Relaxed structures: Fm-3m Rb2S(111) on Pn-3m Cu2O(111)

4 cells of Rb2S(111) on 3 of Cu2O(111), with [1-10] along [1-21]; the film is strained by −4.8% and −4.8% in the plane and +5.1% along its normal. The learned potential PET-MAD placed the film on the substrate, for up to three pairs of terminations. DFT then relaxed up to 6 Å on each side of the interface, with the rest of the substrate held and the rest of the film rigid, and the same atoms of each slab alone.

The interface (108 Cu, 54 O, 40 Rb and 20 S atoms), relaxed in r2SCAN+rVV10:
222
Lattice="0 10.3853 0 -8.9939 -5.1927 0 0 0 57.6" pbc="T T F"
O -2.997 1.243 6.62
O -5.995 6.436 6.62
O 0.001 6.436 6.62
Cu -6.021 -2.27 7.286
Cu -4.477 0.443 7.274
Cu -7.505 0.474 7.291
Cu -1.509 0.474 7.291
Cu -3.023 2.923 7.286
Cu -7.475 5.636 7.274
Cu -1.479 5.636 7.274
Cu -4.507 5.667 7.291
Cu -0.025 8.116 7.286
Cu -8.928 -2.817 7.503
Cu -5.93 2.376 7.503
Cu -2.932 7.569 7.503
O -5.997 -0.485 7.777
O -2.999 4.707 7.777
O -0.001 9.9 7.777
O -3.014 -1.74 9.066
O -6.012 3.453 9.066
O -0.016 3.453 9.066
Cu -5.992 -0.223 9.615
Cu -3.006 -0.016 9.644
Cu -8.989 4.969 9.615
Cu -2.994 4.97 9.615
Cu -6.004 5.177 9.644
Cu -0.008 5.177 9.644
Cu -7.521 -2.576 9.738
Cu -4.494 -2.589 9.731
Cu -7.492 2.603 9.731
Cu -4.523 2.617 9.738
Cu -1.496 2.603 9.731
Cu -1.525 7.809 9.738
O -3.011 1.713 10.251
O -6.009 6.906 10.251
O -0.013 6.906 10.251
O -5.996 0 11.45
O 0 0 11.45
O -2.998 5.193 11.45
Cu -5.996 -3.462 12.062
Cu -7.495 -0.865 12.062
Cu -4.497 -0.865 12.062
Cu -1.499 -0.865 12.062
Cu -5.996 1.731 12.062
Cu -2.998 1.731 12.062
Cu 0 1.731 12.062
Cu -7.495 4.327 12.062
Cu -4.497 4.327 12.062
Cu -1.499 4.327 12.062
Cu -2.998 6.923 12.062
Cu 0 6.924 12.062
O -2.998 -1.731 12.674
O -5.996 3.462 12.674
O 0 3.462 12.674
O -5.996 -3.462 13.897
O -2.998 1.731 13.897
O 0 6.924 13.897
Cu -7.495 -4.327 14.509
Cu -5.996 -1.731 14.509
Cu -2.998 -1.731 14.509
Cu -7.495 0.865 14.509
Cu -4.497 0.865 14.509
Cu -1.499 0.865 14.509
Cu -5.996 3.462 14.509
Cu -2.998 3.462 14.509
Cu 0 3.462 14.509
Cu -4.497 6.058 14.509
Cu -1.499 6.058 14.509
Cu 0 8.654 14.509
O -5.996 0 15.121
O 0 0 15.121
O -2.998 5.193 15.121
O -2.998 -1.731 16.345
O -5.996 3.462 16.345
O 0 3.462 16.345
Cu -7.495 -2.596 16.957
Cu -4.497 -2.596 16.957
Cu -5.996 0 16.957
Cu -2.998 0 16.957
Cu 0 0 16.957
Cu -7.495 2.596 16.957
Cu -4.497 2.596 16.957
Cu -1.499 2.596 16.957
Cu -5.996 5.193 16.957
Cu -2.998 5.193 16.957
Cu 0 5.193 16.957
Cu -1.499 7.789 16.957
O -5.996 -3.462 17.569
O -2.998 1.731 17.569
O 0 6.924 17.569
O -5.996 0 18.793
O 0 0 18.793
O -2.998 5.193 18.793
Cu -5.996 -3.462 19.405
Cu -7.495 -0.865 19.405
Cu -4.497 -0.865 19.405
Cu -1.499 -0.865 19.405
Cu -5.996 1.731 19.405
Cu -2.998 1.731 19.405
Cu 0 1.731 19.405
Cu -7.495 4.327 19.405
Cu -4.497 4.327 19.405
Cu -1.499 4.327 19.405
Cu -2.998 6.923 19.405
Cu 0 6.924 19.405
O -2.998 -1.731 20.017
O -5.996 3.462 20.017
O 0 3.462 20.017
O -5.996 -3.462 21.241
O -2.998 1.731 21.241
O 0 6.923 21.241
Cu -7.495 -4.327 21.853
Cu -5.996 -1.731 21.853
Cu -2.998 -1.731 21.853
Cu -7.495 0.865 21.853
Cu -4.497 0.865 21.853
Cu -1.499 0.865 21.853
Cu -5.996 3.462 21.853
Cu -2.998 3.462 21.853
Cu 0 3.462 21.853
Cu -4.497 6.058 21.853
Cu -1.499 6.058 21.853
Cu 0 8.654 21.853
O -6.001 0.002 22.456
O -2.997 5.199 22.49
O -0.004 10.382 22.478
O -6.092 3.425 23.672
O -0.011 3.576 23.674
O -2.759 8.496 23.665
Cu -1.554 2.632 24.045
Cu -4.542 2.545 24.138
Cu -6.059 5.229 24.063
Cu -4.388 7.762 24.137
Cu -7.489 -2.517 24.193
Cu -2.892 -0.111 24.151
Cu -5.958 -0.067 24.292
Cu -8.827 5.084 24.309
Cu -2.802 5.142 24.327
Cu -1.281 7.642 24.418
Cu -8.875 0.041 24.497
Cu -7.472 2.487 24.489
O -3.021 1.662 24.643
O -5.973 -3.408 24.673
O -8.876 1.668 25.376
O -5.836 -0.146 26.127
O -8.598 4.949 26.145
Cu -1.992 1.428 26.218
O -2.524 4.98 26.162
Cu -5.12 6.244 26.196
Cu -5.704 1.686 26.349
Cu -4.273 -1.054 26.47
Cu -1.057 3.869 26.503
Cu -1.274 9.368 26.451
Cu -7.338 -1.092 26.613
Cu -6.952 4.234 26.601
Cu -4.081 4.15 26.632
Cu -2.712 6.779 26.629
Cu -8.671 -3.713 26.739
O -2.78 8.54 27.093
O -5.534 3.287 27.211
Cu -0.019 6.842 27.305
O -8.641 -2.058 27.422
S -0.187 6.857 29.439
Rb -6.313 -3.449 29.451
Rb -1.987 -0.701 29.505
Rb -5.891 1.708 29.475
Rb -1.835 3.966 29.451
S -4.812 -0.941 31.039
S -0.258 1.616 31.041
S -4.704 4.335 31.01
Rb -7.77 4.134 31.823
Rb -3.098 6.894 31.831
Rb -7.855 -0.821 31.852
Rb -3.271 1.676 32.244
Rb -4.777 -0.963 34.3
Rb -0.212 1.664 34.302
Rb -4.767 4.317 34.289
Rb -0.252 6.869 34.456
S -7.748 -0.923 35.541
S -3.251 1.673 35.541
S -7.748 4.27 35.541
S -3.251 6.866 35.541
Rb -6.248 -3.52 36.786
Rb -1.751 -0.924 36.786
Rb -6.248 1.673 36.786
Rb -1.751 4.269 36.786
Rb -7.745 -0.923 38.98
Rb -3.248 1.673 38.98
Rb -7.745 4.27 38.98
Rb -3.248 6.866 38.98
S -6.249 -3.519 40.221
S -1.752 -0.923 40.221
S -6.249 1.674 40.221
S -1.752 4.27 40.221
Rb -4.749 -0.924 41.467
Rb -0.252 1.673 41.467
Rb -4.749 4.269 41.467
Rb -0.252 6.865 41.467
Rb -6.246 -3.519 43.662
Rb -1.749 -0.923 43.662
Rb -6.246 1.673 43.662
Rb -1.749 4.27 43.662
S -4.75 -0.923 44.902
S -0.253 1.673 44.902
S -4.75 4.27 44.902
S -0.253 6.866 44.902
Rb -7.747 -0.924 46.148
Rb -3.25 1.673 46.148
Rb -7.747 4.269 46.148
Rb -3.25 6.865 46.148
Rb -4.745 -0.921 48.329
Rb -0.248 1.675 48.329
Rb -4.745 4.271 48.329
Rb -0.248 6.868 48.329
S -7.743 -0.917 49.603
S -3.246 1.679 49.603
S -7.743 4.275 49.603
S -3.246 6.872 49.603
Rb -6.246 -3.519 50.943
Rb -1.749 -0.923 50.943
Rb -6.246 1.673 50.943
Rb -1.749 4.27 50.943

The strained slab of Fm-3m Rb2S(111) alone (40 Rb and 20 S atoms), relaxed in r2SCAN+rVV10:
60
Lattice="0 10.3853 0 -8.9939 -5.1927 0 0 0 34.56" pbc="T T F"
Rb -6.261 -3.513 6.627
Rb -1.763 -0.918 6.628
Rb -6.26 1.677 6.625
Rb -1.763 4.274 6.624
S -4.76 -0.918 7.9
S -0.265 1.678 7.9
S -4.761 4.274 7.896
S -0.264 6.869 7.898
Rb -7.758 -0.919 9.181
Rb -3.262 1.679 9.183
Rb -7.758 4.273 9.178
Rb -3.261 6.869 9.179
Rb -4.751 -0.924 11.337
Rb -0.255 1.673 11.338
Rb -4.752 4.269 11.336
Rb -0.256 6.866 11.336
S -7.749 -0.924 12.604
S -3.252 1.673 12.604
S -7.749 4.269 12.604
S -3.252 6.865 12.604
Rb -6.25 -3.521 13.85
Rb -1.753 -0.925 13.85
Rb -6.25 1.672 13.85
Rb -1.753 4.268 13.85
Rb -7.746 -0.924 16.044
Rb -3.249 1.673 16.044
Rb -7.746 4.269 16.044
Rb -3.249 6.865 16.044
S -6.25 -3.52 17.285
S -1.754 -0.924 17.285
S -6.25 1.673 17.285
S -1.754 4.269 17.285
Rb -4.751 -0.925 18.531
Rb -0.254 1.672 18.531
Rb -4.751 4.268 18.531
Rb -0.254 6.864 18.531
Rb -6.247 -3.52 20.725
Rb -1.75 -0.924 20.725
Rb -6.247 1.673 20.725
Rb -1.75 4.269 20.725
S -4.751 -0.924 21.966
S -0.255 1.673 21.966
S -4.751 4.269 21.966
S -0.255 6.865 21.966
Rb -7.749 -0.925 23.211
Rb -3.252 1.672 23.211
Rb -7.749 4.268 23.211
Rb -3.252 6.864 23.211
Rb -4.746 -0.922 25.392
Rb -0.249 1.674 25.392
Rb -4.746 4.27 25.392
Rb -0.249 6.867 25.392
S -7.745 -0.918 26.666
S -3.248 1.678 26.666
S -7.745 4.274 26.666
S -3.248 6.871 26.666
Rb -6.247 -3.52 28.007
Rb -1.75 -0.924 28.007
Rb -6.247 1.673 28.007
Rb -1.75 4.269 28.007
